Relaxed structures: amorphous In38Sn24Al21Si17 oxide

A learned potential made each cell by melting and quenching, and DFT then relaxed it at 0 K.

A cell of the glass, with its volume free (Al8In14O63Si6Sn9), relaxed in r2SCAN+rVV10:
100
Lattice="10.7795 0 0 0 10.7795 0 0 0 10.7795" pbc="T T T"
Al 9.485 9.755 0.052
Sn 10.062 4.93 0.448
O 5.332 9.045 0.393
O 4.401 6.497 0.541
O 0.563 9.479 0.542
Si 7.395 1.196 0.568
O 5.733 1.402 0.642
In 5.659 3.558 0.571
Sn 2.595 5.534 0.649
O 1.128 1.122 1.279
Si 5.263 7.664 1.292
O 8.902 8.813 1.449
O 3.857 4.066 1.502
O 6.721 7.028 1.514
O 1.078 4.519 1.578
In 4.485 10.621 1.564
O 9.516 3.475 1.823
O 9.715 6.212 2.019
O 7.979 1.269 2.099
Al 8.324 7.298 2.064
O 2.108 6.768 2.232
Sn 1.091 10.091 2.431
In 0.684 2.688 2.54
O 6.32 3.789 2.554
O 4.434 8.343 2.552
O 2.878 0.115 2.929
In 8.096 10.072 2.884
O 6.012 10.494 3.126
Sn 0.614 5.81 3.227
O 10.146 10.665 3.197
In 8.146 3.071 3.364
Sn 4.478 3.947 3.491
O 2.622 3.146 3.776
O 8.171 7.759 3.756
Sn 3.213 7.48 3.876
O 1.53 8.759 3.924
O 4.526 1.683 3.985
O 4.623 6.006 3.988
O 0.063 4.096 4.078
Al 2.767 1.366 4.301
Si 5.779 0.752 4.357
O 0.893 1.498 4.465
O 6.929 1.832 4.707
Al 9.889 0.527 4.848
O 1.985 6.126 4.803
O 10.322 6.566 4.809
O 7.826 5.427 4.943
O 8.261 10.349 4.946
Si 8.713 6.783 4.956
O 9.334 2.25 5.121
O 5.36 3.908 5.339
O 3.584 8.536 5.666
O 5.51 10.677 5.731
O 2.82 0.405 5.847
Sn 0.389 3.073 5.791
In 5.937 6.005 5.752
O 6.054 8.252 6.032
Al 7.667 9.116 6.025
Al 0.801 6.3 6.111
O 10.593 10.337 6.107
In 1.646 9.445 6.169
O 8.635 7.669 6.286
Si 4.836 9.318 6.373
In 7.105 2.287 6.714
O 2.641 3.108 6.728
Al 4.269 3.783 6.716
O 0.509 4.799 6.93
O 4.382 5.489 7.115
O 0.995 7.659 7.129
O 5.161 2.452 7.538
In 3.51 1.139 7.648
O 0.132 2.258 7.619
O 7.738 9.614 7.677
O 8.421 1.174 7.776
O 7.127 6.067 7.816
O 4.363 9.881 7.864
O 8.101 3.719 8.048
In 9.743 10.283 7.954
O 1.205 9.956 8.488
In 1.546 3.688 8.565
In 7.653 7.885 8.741
Si 7.466 4.939 8.924
Sn 9.346 2.345 9.048
In 4.486 6.182 9.041
O 5.623 7.91 9.003
O 2.433 1.848 9.263
In 0.996 7.918 9.257
O 3.058 7.782 9.409
O 9.572 8.586 9.437
O 3.005 4.743 9.628
Al 4.305 9.059 9.586
O 6.021 4.638 9.655
O 10.172 0.562 9.873
O 10.671 3.541 9.932
O 8.514 5.556 10.03
Sn 1.477 0.354 10.18
O 7.851 2.51 10.484
O 0.764 6.206 10.452
O 3.327 10.351 10.53
O 7.881 10.582 10.732

A cell of the glass, with its volume free (Al8In14O63Si6Sn9), relaxed in r2SCAN+rVV10:
100
Lattice="10.9193 0 0 0 10.9193 0 0 0 10.9193" pbc="T T T"
Sn 1.175 8.194 0.017
O 7.689 0.701 0.214
O 1.483 4.074 0.22
O 1.363 1.335 0.413
O 6.192 2.667 0.699
In 4.616 7.959 0.678
Al 9.647 10.735 0.708
In 8.359 2.845 0.925
Si 5.294 4.035 0.909
O 2.819 9.323 0.877
O 0.211 9.731 0.859
Al 7.881 6.042 1.012
O 3.812 0.639 1.136
O 6.067 9.409 1.118
In 5.875 0.615 1.281
O 9.136 4.85 1.251
O 9.897 1.399 1.399
O 6.489 5.024 1.499
O 0.432 7.066 1.519
In 0.199 5.022 1.727
O 8.849 9.529 1.693
In 2.42 2.594 1.82
O 4.078 3.752 1.914
Al 7.364 8.82 2.167
O 4.78 6.817 2.296
O 7.763 7.117 2.447
Al 2.949 10.353 2.514
In 10.6 8.912 2.765
O 0.714 3.361 2.853
O 8.333 2.731 3.046
O 2.691 1.122 3.329
O 5.927 1.111 3.282
O 1.555 9.633 3.325
In 10.217 1.828 3.44
O 4.231 9.383 3.36
In 6.973 5.702 3.74
Al 4.381 7.618 3.741
O 7.118 9.601 3.727
Al 7.004 2.267 4.033
O 9.931 10.681 4.056
O 6.389 3.863 4.544
O 2.866 7.189 4.482
O 10.806 7.759 4.52
In 5.399 10.541 4.682
O 8.845 5.755 4.763
O 5.763 7.153 4.853
Al 3.165 1.498 4.951
In 1.758 8.914 5.223
Sn 8.37 10.195 5.182
O 4.065 4.739 5.284
O 7.639 1.302 5.412
O 4.72 2.167 5.404
Si 9.668 6.972 5.388
O 10.23 2.379 5.531
O 3.488 10.742 5.603
Si 5.197 3.693 5.715
O 1.198 4.966 5.74
O 8.516 8.155 5.662
Sn 2.817 5.994 6.11
Al 6.776 7.913 6.066
O 2.11 2.064 6.201
O 6.485 9.644 6.222
Sn 0.657 3.337 6.655
O 10.408 6.712 6.827
O 1.027 10.154 6.755
O 2.565 7.863 6.899
Sn 8.865 1.849 6.977
O 9.133 10.724 6.979
O 5.861 3.883 7.146
In 2.703 0.347 7.463
O 9.26 3.748 7.539
O 6.869 6.998 7.574
O 3.709 5.807 8.029
O 10.851 1.5 8.155
Sn 10.632 10.224 8.231
Si 10.325 6.953 8.415
O 1.223 3.985 8.487
O 7.714 1.603 8.583
In 3.636 8.038 8.61
O 9.506 8.384 8.602
In 5.771 5.245 8.65
O 3.835 10.101 8.934
O 2.571 1.586 9.119
Si 8.938 4.266 9.068
O 9.558 5.752 9.124
O 6.984 10.004 9.112
O 0.796 7.065 9.228
Sn 7.36 8.108 9.184
O 1.276 9.753 9.469
Si 7.87 0.343 9.552
O 7.448 4.466 9.636
In 2.618 5.153 9.745
O 5.424 7.512 9.653
Sn 0.727 2.513 9.811
O 9.464 10.788 9.806
O 9.709 3.215 10.098
O 4.655 4.615 10.399
Sn 2.719 0.043 10.451
O 2.915 7.143 10.487
O 7.962 7.323 10.806

A cell of the glass, with its volume free (Al8In14O65Si7Sn9), relaxed in r2SCAN+rVV10:
103
Lattice="10.9559 0 0 0 10.9559 0 0 0 10.9559" pbc="T T T"
O 5.853 1.704 0.015
O 0.259 0.163 0.097
Sn 0.859 2.062 0.08
Sn 7.487 7.429 0.395
O 10.825 7.73 0.379
O 8.53 1.198 0.497
In 6.361 3.777 0.495
Sn 6.892 0.031 0.631
O 2.734 1.515 0.795
O 5.301 9.679 0.828
In 3.285 4.934 0.895
O 8.135 9.325 0.872
In 1.914 7.916 1.126
In 10.173 9.647 1.148
In 10.211 4.894 1.375
O 10.553 2.812 1.544
O 3.672 6.974 1.646
O 8.708 6.299 1.653
O 5.186 4.626 1.983
O 1.254 5.69 2.042
O 6.44 7.422 2.135
O 7.923 3.739 2.161
Si 2.923 1.781 2.378
Sn 8.817 1.893 2.365
O 6.885 0.938 2.525
O 3.069 3.382 2.537
Sn 4.814 8.457 2.488
O 0.612 8.734 2.529
O 3.119 9.403 2.641
O 9.631 10.922 2.635
O 4.113 0.832 3.005
In 7.216 5.634 3.054
O 1.702 1.122 3.246
Al 4.341 4.35 3.566
Al 5.656 1.409 3.657
Si 1.284 5.404 3.66
Al 2.723 10.591 3.909
O 0.242 4.218 3.954
Si 0.6 8.366 4.093
O 9.138 1.68 4.316
O 4.999 2.888 4.322
O 2.789 5.137 4.315
O 5.464 5.56 4.304
O 5.41 9.133 4.339
O 0.827 6.788 4.417
Al 9.522 10.722 4.377
O 10.048 8.764 4.54
In 0.261 2.241 4.637
O 1.719 9.277 4.844
O 7.769 6.576 4.891
O 7.942 9.796 4.872
O 0.075 0.191 5.186
O 5.941 0.645 5.219
Al 8.617 8.055 5.316
Si 6.362 10.025 5.28
O 2.946 0.325 5.582
O 7.654 3.774 5.577
In 4.003 2.129 6.039
Sn 6.377 5.231 6.025
O 1.971 2.895 6.147
Al 1.408 10.475 6.257
O 10.213 2.868 6.493
In 2.628 4.938 6.461
O 4.611 4.267 6.653
Si 8.641 3.294 6.784
O 6.365 9.794 6.924
O 8.857 8.02 6.975
O 0.549 0.516 7.542
O 7.884 1.966 7.521
O 3.335 6.5 7.499
O 1.848 9.318 7.583
Sn 0.79 2.474 7.829
O 8.804 4.505 7.828
O 4.901 1.956 7.881
O 6.56 5.87 7.892
Sn 6.228 0.544 7.961
O 1.384 4.407 8.249
In 8.193 9.011 8.505
O 0.614 6.841 8.746
Sn 2.449 7.804 8.711
In 4.797 5.749 9.012
Al 7.877 5.326 9.09
In 0.892 10.349 9.241
O 7.637 0.04 9.306
O 2.078 1.654 9.278
O 10.143 8.979 9.347
O 4.816 10.714 9.261
In 8.601 2.005 9.54
O 10.567 2.478 9.468
O 4.308 7.752 9.474
O 8.759 6.888 9.645
Si 1.146 5.157 9.709
Si 10.376 7.326 9.802
O 6.687 8.554 9.823
In 4.044 1.806 9.903
O 7.892 3.825 10.098
Al 5.054 9.181 10.05
O 4.446 4.013 10.224
O 2.416 6.122 10.217
O 10.608 5.447 10.339
O 2.188 9.05 10.317
O 6.53 5.849 10.485
O 1.59 3.94 10.84

A cell of the glass, with its volume free (Al7In15O63Si6Sn9), relaxed in r2SCAN+rVV10:
100
Lattice="10.851 0 0 0 10.851 0 0 0 10.851" pbc="T T T"
O 10.339 6.612 0.137
In 3.972 6.445 0.189
In 3.999 10.702 0.46
O 9.176 3.635 0.552
O 6.074 3.366 0.665
In 7.435 5.035 0.918
O 2.386 7.354 1.071
O 8.233 7.317 1.249
O 8.034 10.292 1.164
O 10.756 10.532 1.198
O 3.59 1.88 1.419
O 5.722 6.646 1.5
Sn 6.684 8.531 1.45
O 3.828 4.858 1.645
O 0.95 2.525 1.834
Al 4.65 3.264 1.757
O 5.28 9.889 1.826
Si 9.395 10.649 2.055
Sn 10.055 3.394 2.33
In 9.933 6.895 2.281
Si 2.497 8.298 2.347
O 2.551 9.94 2.283
O 9.142 1.321 2.611
O 8.51 4.992 2.627
O 0.364 5.238 2.574
In 1.828 1.029 3.001
O 1.022 7.871 3.087
Sn 4.742 5.896 3.233
O 9.465 9.451 3.208
O 5.426 3.847 3.275
O 3.669 7.669 3.319
O 6.873 8.635 3.452
O 5.336 1.426 3.607
In 5.721 10.348 3.838
Sn 1.423 5.901 4.083
O 9.798 3.384 4.256
O 0.218 0.44 4.376
O 3.252 5.211 4.442
O 9.238 7.116 4.397
Si 5.714 2.722 4.488
Al 8.341 8.769 4.538
In 8.104 4.82 4.65
O 6.191 6.013 4.64
O 2.419 1.925 4.743
In 0.536 9.25 4.65
In 9.028 1.495 4.788
O 7.274 2.852 4.898
O 7.678 10.668 4.976
O 1.076 4.466 5.442
O 2.306 10.044 5.543
O 1.153 7.304 5.557
O 4.825 3.016 5.786
Sn 2.912 3.525 5.797
Al 5.936 7.065 6.044
O 7.169 8.329 5.973
O 9.696 9.213 6.021
O 4.261 7.659 6.121
O 5.186 10.253 6.062
In 1.106 0.911 6.323
O 9.123 5.024 6.431
In 10.004 6.887 6.434
Al 3.687 9.349 6.367
Al 6.895 10.005 6.43
O 10.021 1.958 6.591
Sn 10.699 3.816 6.99
In 2.569 6.709 7.086
O 1.7 2.71 7.302
O 3.417 4.831 7.285
O 6.373 6.24 7.476
O 0.64 5.849 7.658
Si 9.554 9.603 7.745
O 7.965 10.313 7.792
O 2.916 8.977 7.897
O 0.106 10.482 7.866
O 9.432 7.958 8.095
O 6.685 3.745 8.42
Si 6.395 5.307 8.735
O 10.128 4.018 8.913
Al 3.577 4.226 8.909
O 4.096 2.632 9.343
O 2.651 6.821 9.257
Si 2.668 8.485 9.425
O 4.919 5.3 9.532
O 9.428 9.797 9.638
O 8.022 1.718 9.732
Sn 6.026 2.43 9.726
In 0.652 5.635 9.714
O 7.487 5.82 9.844
Al 9.492 2.74 9.918
O 1.172 8.805 9.899
O 0.038 1.715 10.041
In 8.759 7.556 10.02
Sn 7.597 10.587 9.989
O 5.721 0.479 10.053
O 2.218 4.332 10.052
Sn 0.429 10.609 10.071
O 6.914 8.699 10.226
O 2.328 0.442 10.256
O 3.962 8.78 10.355
In 1.998 2.422 10.803

A cell of the glass, with its volume free (Al8In14O63Si6Sn9), relaxed in r2SCAN+rVV10:
100
Lattice="10.7069 0 0 0 10.7069 0 0 0 10.7069" pbc="T T T"
O 2.81 1.986 0.088
O 7.013 3.944 0.19
Si 10.362 9.428 0.394
O 8.892 1.522 0.519
Si 1.392 2.696 0.647
Al 0.762 5.784 0.68
O 6.125 0.905 0.929
Sn 7.944 5.66 0.899
In 4.089 0.641 1.238
O 1.409 4.21 1.197
O 5.572 8.792 1.419
O 9.067 9.32 1.424
O 0.941 9.549 1.358
Sn 7.393 2.412 1.451
In 4.62 4.45 1.496
O 6.073 6.04 1.579
O 3.304 5.984 1.827
O 1.064 1.842 2.057
Sn 7.066 10.007 2.249
O 0.596 6.653 2.271
O 4.006 2.546 2.471
O 8.98 3.411 2.462
In 9.86 1.533 2.654
O 8.586 6.052 2.715
O 2.833 0.073 2.792
O 6.398 3.597 2.833
In 4.751 7.256 2.779
Al 1.872 9.302 2.85
O 7.863 1.012 2.922
In 9.716 7.814 3.085
O 5.494 0.001 3.342
In 2.078 5.536 3.463
O 2.963 8.109 3.5
O 7.721 8.548 3.485
Sn 2.513 1.863 3.722
In 5.613 2.115 4.008
In 8.059 4.509 4.034
O 4.283 5.545 4.137
O 0.549 9.422 4.069
O 1.913 3.607 4.476
O 9.728 0.715 4.612
O 5.319 8.076 4.816
O 3.949 1.42 5.124
O 9.247 7.106 5.127
O 6.702 5.773 5.196
O 1.498 6.603 5.238
Si 0.289 10.569 5.22
O 1.403 1.064 5.271
In 5.124 10.138 5.325
Sn 7.274 7.734 5.361
Si 5.133 5.202 5.482
O 6.48 1.257 5.712
O 5.334 3.633 5.711
O 8.503 3.484 5.774
In 3.266 7.588 5.76
O 7.481 9.595 6.014
In 8.487 1.355 6.148
O 3.181 9.594 6.169
Sn 10.61 6.397 6.39
In 1.515 2.855 6.634
O 0.221 4.478 6.603
O 4.307 5.96 6.657
O 10.611 10.061 6.667
In 4.928 1.951 6.97
Al 9.333 3.971 7.314
O 10.26 2.235 7.463
O 6.603 7.618 7.528
O 5.319 10.302 7.571
O 9.146 5.766 7.762
O 0.368 7.501 7.949
O 2.869 3.737 7.976
Sn 7.248 9.616 8.03
O 8.187 0.676 8.116
O 3.175 1.27 8.11
O 3.115 7.682 8.176
Sn 3.374 9.945 8.172
O 8.949 8.569 8.347
Al 10.54 9.392 8.27
O 6.048 5.204 8.547
O 8.289 3.312 8.655
In 3.559 5.631 8.751
O 5.412 2.475 8.898
Si 6.424 6.724 8.86
O 1.562 9.54 8.903
Al 6.643 3.684 9.169
Al 9.429 6.944 9.163
Al 1.624 7.763 9.196
Sn 9.515 1.685 9.334
Al 3.591 2.707 9.3
O 5.202 7.362 9.788
O 10.164 10.457 9.809
O 7.715 6.778 9.875
O 6.749 9.47 9.949
O 1.841 6.265 10.043
O 0.416 2.592 10.093
O 4.08 4.213 10.221
O 4.057 9.788 10.249
O 10.605 8.036 10.254
Si 5.384 8.847 10.492
O 9.783 5.686 10.661

A cell of the glass, with its volume free (Al8In14O65Si7Sn9), relaxed in r2SCAN+rVV10:
103
Lattice="11.0165 0 0 0 11.0165 0 0 0 11.0165" pbc="T T T"
O 5.152 5.042 0.119
O 0.105 7.463 0.113
O 7.127 1.765 0.305
O 6.331 9.994 0.432
Al 3.396 5.565 0.6
Al 9.151 4.933 0.701
O 8.815 8.679 0.792
O 3.128 9.841 0.945
O 2.453 4.133 1.206
O 6.734 6.74 1.163
O 2.431 7.027 1.159
O 9.177 0.371 1.321
O 0.593 9.844 1.251
Sn 1.909 0.396 1.435
Sn 6.818 8.602 1.716
O 7.897 4.328 1.817
In 8.44 2.241 1.915
O 5.31 3.231 1.921
O 10.342 5.243 1.919
O 3.878 0.868 2.001
Sn 6.08 5.078 2.139
In 0.691 6.79 2.213
O 4.195 5.74 2.349
Sn 9.859 9.802 2.334
O 4.961 8.584 2.538
Al 4.066 10.115 2.541
O 0.835 1.441 2.66
O 10.312 7.998 3.094
O 7.892 9.23 3.232
Sn 5.158 1.781 3.269
In 2.87 4.142 3.253
O 7.137 1.651 3.485
O 9.986 2.952 3.578
Al 10.185 4.71 3.6
O 2.613 10.179 3.596
In 4.234 7.134 3.932
Si 0.309 2.06 4.047
O 5.149 10.852 3.98
O 9.683 10.978 3.98
O 6.3 5.487 4.143
O 0.612 5.641 4.075
O 4.004 2.83 4.451
O 1.402 3.206 4.53
O 8.921 5.51 4.546
O 2.191 7.829 4.492
In 7.647 10.909 4.522
O 3.282 5.509 4.823
Si 1.932 9.414 4.844
In 9.522 7.634 4.973
O 0.388 9.63 5.06
Si 7.454 5.434 5.297
O 5.174 8.288 5.343
O 0.278 1.174 5.384
Si 10.271 10.831 5.728
Sn 1.675 6.221 5.817
Sn 4.667 10.342 5.933
O 7.505 6.872 6.099
O 9.216 9.309 6.07
O 8.874 0.727 6.233
In 2.671 2.77 6.188
O 6.594 10.554 6.249
O 2.716 9.794 6.258
O 7.315 4.281 6.413
O 10.912 6.97 6.448
O 4.241 1.175 6.697
O 2.334 4.701 7.122
Sn 5.883 7.547 7.104
O 10.935 10.625 7.307
Al 7.557 0.491 7.397
O 2.493 7.303 7.472
O 4.744 9.114 7.635
In 10.65 8.626 7.696
O 6.895 2.057 7.766
Si 7.511 3.519 7.858
O 4.959 6 7.943
O 2.086 1.834 7.988
Al 2.971 8.977 8.202
O 9.078 3.519 8.263
Al 3.216 5.838 8.257
Al 3.704 1.229 8.397
In 0.721 0.538 8.925
O 7.16 10.641 8.878
O 6.659 7.885 8.973
O 3.598 10.657 9.049
O 1.319 9.328 9.093
O 6.791 4.218 9.165
O 0.372 3.468 9.324
O 9.471 8.57 9.318
O 9.79 1.251 9.494
Si 9.921 2.908 9.523
O 4.084 2.477 9.583
In 5.373 9.582 9.657
O 3.58 8.124 9.778
O 2.844 5.311 9.893
In 6.457 6.122 9.908
In 2.163 3.283 10.208
In 8.155 0.112 10.558
O 8.827 6.251 10.597
O 1.575 1.276 10.732
In 5.704 2.992 10.66
Si 9.568 7.732 10.664
Sn 1.939 8.56 10.934
O 9.387 3.372 11
